Relaxed crystal structures

LiCo5S8 (F-43m), relaxed in r2SCAN:
{"group": "F-43m", "cell": {"a": 9.505}, "sites": [["Li", "4a", 0, 0, 0], ["Co", "4c", 0.25, 0.25, 0.25], ["Co", "16e", 0.627, 0.627, 0.627], ["S", "16e", 0.3861, 0.3861, 0.3861], ["S", "16e", 0.8597, 0.8597, 0.8597]]}

LiCo5S8 (F-43m), no spin, relaxed in r2SCAN:
{"group": "F-43m", "cell": {"a": 9.421}, "sites": [["Li", "4a", 0, 0, 0], ["Co", "4c", 0.25, 0.25, 0.25], ["Co", "16e", 0.6272, 0.6272, 0.6272], ["S", "16e", 0.3824, 0.3824, 0.3824], ["S", "16e", 0.8603, 0.8603, 0.8603]]}

Co5GaS8 (F-43m), relaxed in r2SCAN:
{"group": "F-43m", "cell": {"a": 9.525}, "sites": [["Co", "4a", 0, 0, 0], ["Co", "16e", 0.6275, 0.6275, 0.6275], ["Ga", "4c", 0.25, 0.25, 0.25], ["S", "16e", 0.3887, 0.3887, 0.3887], ["S", "16e", 0.8626, 0.8626, 0.8626]]}

NaCo2S4 (Pm), relaxed in r2SCAN:
{"group": "Pm", "cell": {"a": 5.617, "b": 3.311, "c": 7.09, "beta": 105.8}, "sites": [["Na", "1a", 0, 0, 0], ["Co", "1a", 0.1563, 0, 0.5022], ["Co", "1b", 0.6606, 0.5, 0.492], ["S", "1a", 0.559, 0, 0.6738], ["S", "1a", 0.7611, 0, 0.3136], ["S", "1b", 0.0538, 0.5, 0.679], ["S", "1b", 0.2596, 0.5, 0.3219]]}
